Relaxed structures: PtTi on amorphous HfSiO4

The learned potential PET-MAD made the oxide and the electrode by melting and quenching. DFT then relaxed the atoms toward forces of 0.1 eV/Å.

A periodic stack of oxide and electrode (Hf19O76Pt37Si19Ti37), relaxed in r2SCAN:
188
Lattice="10.5 0 0 0 10.5 0 0 0 26.213" pbc="T T T"
O 5.126 3.578 0.246
O 7.184 5.153 0.175
Si 6.388 6.585 0.184
Si 6.761 3.595 0.344
O 3.307 8.225 0.349
Si 3.537 3.95 0.392
Si 2.863 9.779 0.431
O 3.117 5.532 0.531
O 10.468 5.742 0.67
O 7.297 7.816 0.681
O 6.593 0.151 1.026
Si 10.334 10.028 1.127
O 3.9 0.221 1.25
Si 3.671 6.899 1.25
O 1.49 10.015 1.334
O 5.249 6.586 1.353
O 7.475 3.007 1.659
O 3.103 3.274 1.829
O 10.072 0.915 1.916
O 9.538 8.88 1.877
Si 5.292 0.298 2.103
Hf 7.601 9.029 2.216
O 0.355 3.09 2.301
Hf 0.17 5.081 2.527
O 3.047 7.173 2.695
Hf 8.896 2.412 2.87
O 5.562 9.379 2.895
Hf 1.321 1.266 3.049
O 5.236 1.503 3.152
O 8.018 0.431 3.357
Si 3.132 3.776 3.382
O 1.935 4.884 3.628
O 9.147 4.301 3.659
O 10.293 6.65 3.673
O 4.388 4.596 3.932
O 7.441 8.208 4.047
O 1.299 10.191 4.117
O 2.808 2.358 4.166
O 10.477 1.829 4.512
Hf 3.201 6.452 4.558
O 5.197 6.847 4.637
O 3.808 10.173 4.665
O 7.857 2.457 4.814
Si 7.718 0.82 4.903
Hf 5.411 8.88 4.97
Hf 4.564 1.53 5.15
Si 0.058 6.88 5.223
O 7.595 5.856 5.326
O 1.53 7.549 5.316
O 6.275 0.307 5.369
Si 7.88 7.468 5.423
Hf 8.903 4.122 5.761
O 9.397 7.841 5.827
Hf 2.231 9.504 5.755
O 8.86 0.265 5.903
Hf 5.593 5.195 5.881
Si 10.202 1.175 5.997
O 5.245 3.191 6.086
O 3.798 8.125 6.082
O 3.388 5.314 6.233
O 10.4 5.526 6.153
O 6.881 8.239 6.469
O 0.857 0.298 6.701
O 9.836 2.53 6.845
Pt 4.129 0.38 7.772
Ti 5.113 3.125 8.04
Ti 2.901 5.529 8.043
Ti 4.099 8.297 8.039
Pt 7.75 4.628 8.061
Ti 10.045 5.966 8.339
Pt 5.45 5.976 8.501
Ti 7.112 8.079 8.522
Ti 1.677 0.103 8.559
Ti 9.356 2.897 8.745
Pt 1.608 7.762 8.749
Pt 2.692 2.487 8.784
Pt 6.727 1.823 9.334
Pt 0.934 4.33 9.543
Pt 9.549 8.267 9.574
Pt 6.142 9.747 10.05
Pt 3.924 4.55 10.202
Pt 3.364 9.459 10.23
Ti 8.711 0.009 10.276
Ti 4.349 1.406 10.327
Pt 0.512 1.585 10.329
Pt 7.771 6.26 10.302
Ti 6.448 4.042 10.658
Ti 1.624 6.401 10.944
Ti 4.906 7.013 10.913
Pt 8.549 2.477 11.296
Ti 0.902 9.686 11.332
Ti 2.255 3.181 11.646
Ti 9.624 4.708 11.551
Ti 7.423 8.348 11.848
Pt 10.009 7.396 12.129
Ti 4.793 9.865 12.433
Pt 4.89 2.888 12.453
Pt 2.665 8.134 12.509
Pt 3.485 5.405 12.726
Pt 2.463 0.841 12.788
Pt 6.866 0.813 12.78
Pt 9.223 9.95 12.876
Ti 10.404 1.845 13.047
Pt 7.57 5.848 13.044
Pt 5.398 7.497 13.407
Ti 7.427 3.427 13.455
Pt 0.883 4.261 13.49
Ti 9.948 6.117 14.273
Ti 0.791 9.014 14.289
Pt 3.128 3.186 14.562
Ti 5.28 1.536 14.684
Ti 5.105 4.928 14.704
Ti 2.816 6.775 14.729
Pt 3.655 9.426 14.748
Ti 6.494 9.397 14.936
Pt 9.365 3.333 15.109
Ti 8.599 0.894 15.225
Pt 8.975 8.748 15.414
Ti 2.163 0.952 15.458
Ti 7.4 6.593 15.502
Pt 6.72 3.436 16.186
Pt 5.154 7.397 16.245
Ti 1.07 4.311 16.297
Pt 0.782 6.982 16.321
Ti 3.96 2.999 16.889
Pt 3.277 5.513 16.933
Pt 0.639 9.71 16.943
Pt 4.252 0.289 17.013
Pt 9.028 5.515 17.081
Ti 2.913 8.442 17.06
Ti 6.599 1.084 17.245
Pt 0.611 1.971 17.361
Pt 7.021 9.106 17.435
Ti 8.789 2.902 17.623
Ti 5.925 5.325 17.677
Ti 9.322 7.902 17.874
Ti 9.165 0.187 18.26
Ti 2.342 0.629 18.487
Si 8.426 5.128 19.32
O 8.965 3.544 19.542
O 6.735 5.105 19.65
O 9.518 8.271 19.697
O 9.991 0.644 20.097
Hf 0.175 2.553 20.093
O 2.208 1.573 20.23
O 9.154 5.838 20.603
O 3.925 3.588 20.938
O 7.638 0.152 21.041
Si 9.775 7.309 20.968
O 6.235 2.395 21.076
Hf 5.768 4.323 21.33
Si 2.816 2.553 21.398
O 0.842 7.168 21.388
Si 9.127 0.597 21.494
O 1.38 3.38 21.709
Si 6.432 0.978 21.777
O 5.103 0.096 21.926
O 9.287 2.21 21.865
O 9 7.854 22.263
O 4.771 5.626 22.583
O 9.776 10.256 22.649
O 7.219 4.31 22.731
O 3.05 1.817 22.846
O 6.52 7.555 22.756
O 1.961 9.537 22.758
Hf 1.912 7.434 23.005
O 7.136 1.311 23.268
O 3.935 8.009 23.323
Hf 3.739 10.328 23.332
Si 5.193 6.931 23.427
Hf 8.377 3.079 23.541
Si 7.941 7.881 23.471
Hf 1.395 3.4 23.869
O 1.517 5.599 23.868
Hf 0.53 10.232 24.147
O 0.435 1.734 24.177
O 9.944 4.187 24.236
O 7.716 9.273 24.285
O 0.617 7.974 24.419
O 8.483 6.765 24.516
O 5.109 0.007 24.777
Hf 10.287 6.126 24.997
O 5.554 6.715 25.003
Hf 6.918 0.335 25.118
O 2.478 10.307 25.163
O 7.375 2.608 25.361
O 2.669 3.359 25.393
O 9.898 10.177 25.814

A periodic stack of oxide and electrode (Hf19O76Pt37Si19Ti37), relaxed in r2SCAN:
188
Lattice="10.5 0 0 0 10.5 0 0 0 26.2115" pbc="T T T"
O 9.175 8.457 0.111
O 4.336 0.073 0.332
O 9.763 0.692 0.344
O 6.597 1.26 0.481
O 4.408 4.692 0.546
Hf 6.122 3.268 0.578
O 6.505 9.25 0.618
O 2.046 8.735 0.793
Hf 2.338 0.419 1.023
Si 5.957 7.793 1.145
Si 5.753 0.077 1.214
O 9.482 6.289 1.272
O 2.384 6.383 1.331
O 2.823 2.218 1.377
O 0.818 4.09 1.403
Hf 2.699 4.112 1.843
Si 9.707 0.781 1.967
Hf 9.454 4.196 2.036
O 4.621 8.074 1.969
O 7.257 4.429 2.084
O 7.1 7.29 2.132
Hf 8.828 8.063 2.344
O 0.766 0.427 2.439
O 9.249 2.246 2.41
O 5.172 3.189 2.378
O 8.815 10.036 2.486
Hf 2.757 7.857 2.669
O 5.682 0.161 2.787
O 3.023 9.921 2.982
Si 6.089 4.246 3.228
O 5.253 5.64 3.504
O 1.014 8.298 3.696
O 2.569 4.04 3.814
O 9.94 4.852 3.796
O 9.071 7.839 4.271
Hf 4.933 9.659 4.309
O 3.697 7.514 4.478
Hf 1.605 10.429 4.459
O 6.618 3.719 4.614
O 6.094 8.07 4.625
O 1.354 1.821 4.708
Si 5.16 6.749 4.707
Si 0.006 7.943 4.979
Si 2.028 3.238 5.119
O 3.36 0.033 5.437
Si 10.179 5.04 5.393
O 5.958 0.127 5.709
O 0.312 6.535 5.678
O 0.898 4.086 5.938
O 0.38 9.273 5.891
O 8.798 4.745 6.126
O 5.48 5.989 6.129
O 3.17 2.979 6.264
Hf 6.894 4.376 6.472
Hf 4.478 1.341 6.73
O 6.073 2.603 7.015
Ti 7.207 9.908 7.096
Pt 8.11 7.559 7.879
Ti 10.219 9.079 8.001
Ti 2.493 3.647 8.244
Ti 5.548 6.743 8.16
Pt 5.481 10.268 8.78
Pt 8.696 0.678 8.889
Ti 6.591 2.222 8.89
Pt 7.404 5.05 9.004
Pt 4.692 4.392 9.083
Pt 3.275 1.441 9.162
Ti 2.711 9.465 9.647
Pt 1.281 7.334 9.652
Ti 0.698 1.375 9.836
Ti 9.452 6.369 9.79
Ti 7.4 8.707 9.926
Ti 9.141 3.311 10.132
Pt 0.925 4.506 10.079
Pt 4.898 7.968 10.273
Pt 9.988 9.384 10.591
Ti 3.318 5.914 10.676
Ti 3.983 2.985 11.125
Ti 6.462 6.048 11.107
Pt 6.832 3.453 11.167
Ti 4.862 10.489 11.195
Ti 8.02 0.661 11.369
Pt 2.398 0.648 11.715
Ti 0.552 6.79 12.116
Pt 8.239 7.522 12.097
Pt 2.833 8.385 12.076
Pt 10.268 1.384 12.248
Pt 9.232 4.937 12.216
Ti 1.034 3.623 12.524
Pt 5.945 1.641 12.789
Pt 4.962 4.82 12.789
Ti 0.675 9.532 12.916
Pt 6.596 9.582 12.956
Ti 5.02 7.473 13.12
Pt 2.538 5.769 13.331
Pt 3.432 2.425 13.526
Ti 8.456 2.784 13.511
Ti 3.846 10.291 13.856
Ti 7.354 5.653 13.991
Pt 10.015 7.748 14.256
Pt 9.129 0.111 14.472
Ti 1.356 1.244 14.535
Pt 6.078 3.492 14.92
Ti 2.534 7.645 15.026
Ti 7.629 8.537 14.983
Ti 0.213 5.502 15.074
Ti 6.308 0.776 15.159
Pt 10.318 2.993 15.292
Ti 2.693 3.986 15.261
Pt 4.721 5.918 15.488
Pt 4.973 8.638 15.563
Pt 2.513 10.019 16.06
Ti 0.2 9.184 16.205
Pt 3.985 1.901 16.285
Pt 8.699 6.555 16.291
Ti 8.053 4.005 16.441
Ti 8.971 1.062 16.789
Pt 2.096 5.892 16.842
Ti 4.939 4.039 17.226
Ti 6.401 6.935 17.199
Pt 6.818 9.684 17.251
Pt 6.736 1.988 17.421
Ti 1.471 2.11 17.559
Pt 10.358 4.066 17.762
Ti 4.445 10.375 17.75
Pt 9.187 8.728 18.05
Ti 0.047 6.579 18.215
Pt 8.112 5.456 18.637
Pt 10.374 0.513 18.667
Ti 8.786 2.748 19.24
O 4.661 3.713 19.237
O 2.353 2.437 19.33
O 4.511 0.914 19.544
O 3.444 9.068 19.73
Si 3.89 2.41 19.814
Hf 6.28 4.623 20.135
O 1.768 6.753 20.357
O 7.094 2.948 20.631
Si 3.07 7.75 20.556
O 4.437 6.85 20.698
Hf 1.015 2.211 20.923
O 9.534 2.394 21.078
O 1.389 4.171 21.328
Hf 3.945 10.437 21.286
O 1.871 0.279 21.436
O 3.765 2.224 21.459
Si 1.234 5.728 21.617
O 6.669 5.931 21.805
O 8.023 0.138 21.917
O 4.595 4.678 21.883
O 5.643 9.54 21.896
O 10.214 6.154 21.975
Si 5.08 6.217 22.072
O 2.856 8.474 22.089
Hf 7.917 2.064 22.254
Si 7.122 9.462 22.546
O 7.893 8.063 22.672
Hf 8.48 6.163 22.838
O 2.195 6.168 22.874
O 0.896 1.785 23.074
O 5.95 1.908 23.065
Hf 4.38 3.287 23.338
O 4.649 7.188 23.281
O 8.41 3.978 23.363
Hf 1.608 10.307 23.415
O 3.716 0.314 23.474
Si 3.018 7.428 23.489
O 10.282 9.752 23.939
O 2.601 3.392 24.234
O 6.949 9.945 24.183
O 8.574 1.661 24.282
O 5.28 4.883 24.35
Si 1.308 2.484 24.488
O 2.313 8.515 24.492
Hf 5.308 0.653 24.61
Si 8.909 3.21 24.746
O 8.764 6.299 24.782
O 0.018 3.319 25.014
Hf 8.878 10.187 25.142
O 4.945 2.492 25.246
O 3.265 6.544 25.191
O 1.71 1.047 25.284
O 0.675 6.818 25.543
Si 4.68 5.741 25.558
Si 9.631 6.915 25.973
O 8.093 3.632 26.075
O 5.742 6.85 26.067
Si 2.077 7.352 26.113

A periodic stack of oxide and electrode (Hf19O76Pt37Si19Ti37), relaxed in r2SCAN:
188
Lattice="10.5 0 0 0 10.5 0 0 0 26.7244" pbc="T T T"
O 9.391 3.374 0.002
Hf 1.669 8.9 0.008
O 3.788 9.646 0.073
O 1.901 2.709 0.355
Si 8.829 8.613 0.403
O 5.507 7.467 0.513
Hf 7.592 3.882 0.671
O 8.547 10.203 0.686
O 1.214 10.484 0.987
O 4.225 1.502 1.06
Hf 0.287 4.107 1.085
O 2.662 7.66 1.357
O 7.207 1.95 1.684
O 8.537 7.684 1.672
Si 7.638 0.373 1.837
Hf 4.742 8.77 1.799
Hf 2.162 1.411 1.889
O 5.765 4.155 1.942
O 8.898 4.785 1.993
O 6.23 10.121 2.102
O 0.659 6.066 2.433
O 0.399 2.46 2.454
Hf 5.24 2.305 2.736
Si 2.05 6.915 2.693
O 3.349 10.05 2.723
O 3.277 2.802 3.128
Hf 9.093 6.437 3.145
O 8.637 0.275 3.194
O 3.241 5.947 3.2
O 5.347 7.701 3.33
Hf 5.212 5.544 3.501
O 1.646 8.248 3.64
O 7.217 6.09 3.814
Si 2.464 9.627 4.025
O 1.632 0.605 4.131
Hf 10.124 1.841 4.235
O 8.709 8.281 4.323
O 4.782 1.252 4.434
O 5.846 3.628 4.399
O 8.375 2.679 4.551
Si 8.534 9.868 4.602
Hf 2.908 2.373 5.13
O 0.884 3.104 5.101
O 9.643 5.52 5.05
Hf 6.641 7.729 5.068
O 6.983 9.872 5.106
O 3.389 9.27 5.315
Si 7.052 3.128 5.386
O 5.026 6.282 5.401
O 9.655 0.173 5.482
O 1.834 6.498 5.93
O 3.081 4.076 6.138
Hf 5.167 0.113 6.159
Hf 0.946 4.835 6.342
Si 8.569 5.564 6.305
O 6.517 1.92 6.358
O 7.507 4.327 6.375
Hf 3.56 7.324 6.399
O 7.725 6.898 6.521
O 3.478 1.202 6.619
O 5.466 8.533 6.563
O 9.672 5.32 7.481
Ti 10.316 0.301 7.845
Ti 3.39 4.157 8.069
Ti 6.871 1.966 8.288
Pt 1.026 2.749 8.262
Ti 3.041 1.241 8.536
Ti 5.831 8.233 8.512
Pt 3.025 9.127 8.534
Pt 8.033 9.987 8.665
Pt 5.363 0.134 8.998
Pt 4.023 6.472 8.97
Pt 9.105 2.189 9.255
Ti 9.623 4.769 9.364
Ti 6.145 5.021 9.548
Pt 4.893 2.807 9.601
Pt 1.539 5.235 9.601
Ti 1.213 7.909 9.692
Pt 1.15 0.049 10.094
Ti 8.492 7.858 10.208
Ti 9.189 0.099 10.717
Ti 0.748 2.848 10.947
Ti 3.696 9.482 11.021
Ti 3.477 4.388 11.084
Pt 6.404 9.172 11.089
Pt 8.059 5.698 11.255
Pt 3.111 1.56 11.354
Ti 5.56 6.783 11.433
Pt 2.796 7.087 11.421
Ti 6.101 1.25 11.503
Ti 8.372 3.062 11.678
Pt 5.932 3.994 11.993
Ti 0.354 6.176 11.982
Pt 10.319 8.664 12.235
Ti 1.156 0.445 12.804
Pt 8.734 0.795 13.015
Ti 7.906 8.511 13.023
Pt 1.816 3.355 13.188
Ti 4.325 2.551 13.378
Pt 9.534 4.653 13.446
Pt 3.746 5.497 13.481
Ti 2.279 8.024 13.693
Pt 5.04 7.99 13.665
Pt 3.527 10.4 13.671
Ti 7 5.491 13.776
Pt 6.237 10.47 13.751
Pt 7.35 2.853 14.282
Ti 10.166 2.34 14.518
Ti 1.392 5.327 14.845
Ti 9.963 7.404 14.811
Pt 0.003 9.992 14.93
Pt 7.353 7.42 15.341
Ti 2.376 1.321 15.467
Pt 3.43 3.654 15.567
Ti 7.958 10.28 15.649
Ti 4.622 6.482 15.744
Ti 5.514 1.944 15.834
Ti 4.75 9.576 15.869
Ti 8.876 4.478 15.951
Pt 6.275 4.438 16.253
Pt 0.6 3.304 16.635
Ti 1.562 8.481 16.769
Pt 8.364 1.988 16.903
Pt 10.478 6.196 17.018
Ti 0.175 0.675 17.188
Pt 2.607 5.916 17.166
Pt 9.447 8.766 17.288
Pt 2.88 0.239 17.566
Pt 6.651 8.729 17.609
Pt 3.932 8.223 17.759
Ti 7.961 6.487 17.874
Pt 5.651 0.861 18.015
Ti 4.054 3.938 17.98
Pt 5.437 6.066 18.221
Ti 6.642 3.25 18.559
Ti 7.931 10.392 18.76
O 3.094 3.495 19.711
O 0.507 4.506 19.65
O 8.658 6.186 19.828
O 8.49 3.584 20.113
Hf 4.522 1.885 20.151
Si 9.534 4.858 20.264
Si 1.88 4.249 20.534
O 7.468 9.607 20.464
O 6.118 3.076 20.634
Hf 7.628 7.715 21.142
O 5.288 0.399 21.226
O 2.341 5.672 21.157
O 7.919 1.283 21.332
Si 7.6 2.853 21.289
Si 6.795 0.155 21.847
O 1.538 3.251 21.754
O 9.829 4.928 21.837
O 6.068 6.853 22.001
O 2.326 8.151 22.136
O 9.101 7.335 22.41
Si 2.305 6.586 22.497
O 2.123 0.943 22.696
O 7.231 9.275 22.721
O 3.956 2.808 22.79
O 7.793 3.425 22.759
Si 2.326 2.517 22.96
Si 9.835 6.029 23.012
O 3.72 6.259 23.315
Si 5.339 6.334 23.344
Hf 2.784 9.682 23.283
O 6.374 0.925 23.44
O 0.922 6.26 23.365
O 5.994 4.864 23.712
O 4.591 9.303 23.879
Si 7.548 4.328 24.078
O 8.803 5.367 24.154
Hf 5.13 2.61 24.385
O 1.77 3.106 24.371
Hf 6.344 9.634 24.5
O 5.924 7.221 24.629
O 1.809 9.216 24.831
O 3.834 1.235 25.101
O 7.057 3.302 25.272
O 3.972 3.803 25.565
Si 2.36 3.689 25.793
O 7.651 8.296 25.955
O 6.017 0.416 26.067
Si 6.564 7.021 26.146
Si 4.447 0.573 26.441
O 1.467 4.937 26.365
O 7.238 5.625 26.446
O 10.286 8.305 26.577
